Relaxed structures: MgSc2Sn2

In MgSc2Sn2, a fraction x of the Sn atoms was replaced by Si. Every composition used one cell of 10 atoms with 4 of these sites, and the atoms and the lattice relaxed.

MgSc2Sn2 (P4/mbm), relaxed in WC (Quantum ESPRESSO):
{"group": "P4/mbm", "cell": {"a": 7.406, "c": 4.15}, "sites": [["Mg", "2b", 0, 0, 0.5], ["Sc", "4g", 0.1717, 0.6717, 0], ["Sn", "4h", 0.1336, 0.3664, 0.5]]}

MgSc2Sn2 (P4/mbm), relaxed in LAK (VASP):
{"group": "P4/mbm", "cell": {"a": 7.511, "c": 4.258}, "sites": [["Mg", "2b", 0, 0, 0.5], ["Sc", "4g", 0.1722, 0.6722, 0], ["Sn", "4h", 0.1338, 0.3661, 0.5]]}

Mg2Sc4Sn3Si (Amm2), relaxed in PBEsol (GPAW):
{"group": "Amm2", "cell": {"a": 4.047, "b": 10.335, "c": 10.274}, "sites": [["Mg", "4e", 0.5, 0.2447, 0.753], ["Sc", "2a", 0, 0, 0.3258], ["Sc", "2a", 0, 0, 0.6877], ["Sc", "4d", 0, 0.165, 0.9894], ["Si", "2b", 0.5, 0, 0.8706], ["Sn", "2b", 0.5, 0, 0.1261], ["Sn", "4e", 0.5, 0.1335, 0.5025]]}

MgSc2SnSi (Pmc21), relaxed in PBEsol (GPAW):
{"group": "Pmc2_1", "cell": {"a": 4.004, "b": 7.14, "c": 7.126}, "sites": [["Mg", "2b", 0.5, 0.2387, 0.4955], ["Sc", "2a", 0, 0.0636, 0.8252], ["Sc", "2a", 0, 0.4053, 0.179], ["Si", "2b", 0.5, 0.1181, 0.1289], ["Sn", "2b", 0.5, 0.3746, 0.8714]]}

MgSc2SnSi (Pmc21), relaxed in WC (Quantum ESPRESSO):
{"group": "Pmc2_1", "cell": {"a": 4.014, "b": 7.155, "c": 7.145}, "sites": [["Mg", "2b", 0.5, 0.239, 0.4957], ["Sc", "2a", 0, 0.0636, 0.8249], ["Sc", "2a", 0, 0.4058, 0.1789], ["Si", "2b", 0.5, 0.1183, 0.1289], ["Sn", "2b", 0.5, 0.3744, 0.8716]]}

MgSc2SnSi (Pmc21), relaxed in LAK (VASP):
{"group": "Pmc2_1", "cell": {"a": 4.106, "b": 7.22, "c": 7.195}, "sites": [["Mg", "2b", 0.5, 0.2347, 0.4946], ["Sc", "2a", 0, 0.064, 0.8224], ["Sc", "2a", 0, 0.4025, 0.1823], ["Si", "2b", 0.5, 0.1184, 0.1293], ["Sn", "2b", 0.5, 0.375, 0.8714]]}

Mg2Sc4SnSi3 (Amm2), relaxed in PBEsol (GPAW):
{"group": "Amm2", "cell": {"a": 3.875, "b": 9.901, "c": 10.031}, "sites": [["Mg", "4e", 0.5, 0.2447, 0.7486], ["Sc", "2a", 0, 0, 0.1609], ["Sc", "2a", 0, 0, 0.8256], ["Sc", "4d", 0, 0.1849, 0.5082], ["Si", "2b", 0.5, 0, 0.6295], ["Si", "4e", 0.5, 0.12, 0.9977], ["Sn", "2b", 0.5, 0, 0.375]]}

MgSc2Si2 (P4/mbm), relaxed in PBEsol (GPAW):
{"group": "P4/mbm", "cell": {"a": 6.858, "c": 3.866}, "sites": [["Mg", "2b", 0, 0, 0.5], ["Sc", "4g", 0.1766, 0.6766, 0], ["Si", "4h", 0.121, 0.379, 0.5]]}

MgSc2Si2 (P4/mbm), relaxed in WC (Quantum ESPRESSO):
{"group": "P4/mbm", "cell": {"a": 6.874, "c": 3.878}, "sites": [["Mg", "2b", 0, 0, 0.5], ["Sc", "4g", 0.1766, 0.6766, 0], ["Si", "4h", 0.121, 0.379, 0.5]]}

MgSc2Si2 (P4/mbm), relaxed in LAK (VASP):
{"group": "P4/mbm", "cell": {"a": 6.881, "c": 3.956}, "sites": [["Mg", "2b", 0, 0, 0.5], ["Sc", "4g", 0.1771, 0.6771, 0], ["Si", "4h", 0.1202, 0.3798, 0.5]]}
